Hexagonal CaTiB4 from first principles

This crystal was modelled from CaNbB4 (P6/mmm; itself a constructed crystal) by replacing Nb by Ti.

How was it computed?
The geometry is from r2SCAN (our DFT code, 500 eV cutoff) under symmetry constraints. Values from the hybrid HSE06 (our DFT code) follow a separate relaxation.

Computing times, on virtual CPUs of a shared AMD EPYC server
Method | k-points | One run
r2SCAN (our DFT code) | 14×14×5 | 22 s on 1 CPU
r2SCAN-L (VASP) | 14×14×5 | not given
r2SCAN+rVV10 (our DFT code) | 14×14×5 | 12 s on 1 CPU
HSE06 (our DFT code) | 11×11×4 | 30 s on 2 CPUs
RPA@r2SCAN (VASP) | n/a | not given
One run is the wall time to compute the 6-atom cell from scratch, at fixed geometry with those k-points, plus any analysis of its bands, orbitals and charges, which differs between methods. The RPA's time for a cell covers about twenty starts of its program, on the primitive cell and several k-meshes, which count as one run.

The plasma energy is the unscreened one, from the bands' slopes on the Fermi surface, which was sampled on a fine grid of its own, and not on the k-mesh. It is not the plasmon's energy, which is shifted by transitions between bands. Among metals that have been measured, Drude fits to optical data mostly come within 10% of such values for simple and noble metals. They are up to about 40% lower for transition metals and their compounds, and lower still for strongly correlated ones. The mean over directions is a root mean square. The resistivity is only the part that phonons cause in a perfect, ordered crystal, by the Boltzmann equation with harmonic phonons and no thermal expansion. In tests, half of 74 compounds measured 1.1 to 2 times r2SCAN's value, or 1.2 to 2.1 times PBEsol's, in part from their defects. A quarter measured more, carbides often several times as much, and a few about a third less than was computed. The mean over directions is the inverse of the mean conductivity, and is near a polycrystal's value. HSE06 tends to make a metal's bands too wide and its moments too large, so a GGA is often nearer to measurement.

What does the calculation predict?
Method | Formation energy (eV/atom) | Volume per atom (Å³) | Resistivity from phonons at 300 K (mean over directions), in μΩ cm | Drude plasma energy (mean over directions), in eV
r2SCAN | −0.657 | 10.18 | 14.9 | 4.45
HSE06 | −0.622 | 10.09 | n/a | n/a

It has no band gap in r2SCAN, and the states at the Fermi level are mainly Ti d and B p. It has none in HSE06 either.

What is known of its stability?
At 0 K, r2SCAN finds no imaginary vibration in a supercell of 300 atoms. The RPA's numerical error is about 5 meV per atom in a crystal with a clear gap and 15 in one without, or at times three times that, so it doesn't resolve smaller differences. In RPA@r2SCAN (VASP), at the r2SCAN geometry, this crystal's formation energy from the elements is −0.582 eV/atom.

Where are the atoms?
The crystal is hexagonal (P6/mmm). Its primitive cell in extended XYZ format, in Å:
6
Lattice="3.1067 0 0 -1.5534 2.6905 0 0 0 7.3039" pbc="T T T"
B 0 1.794 2.083
B 1.553 0.897 5.221
B 1.553 0.897 2.083
B 0 1.794 5.221
Ca 0 0 0
Ti 0 0 3.652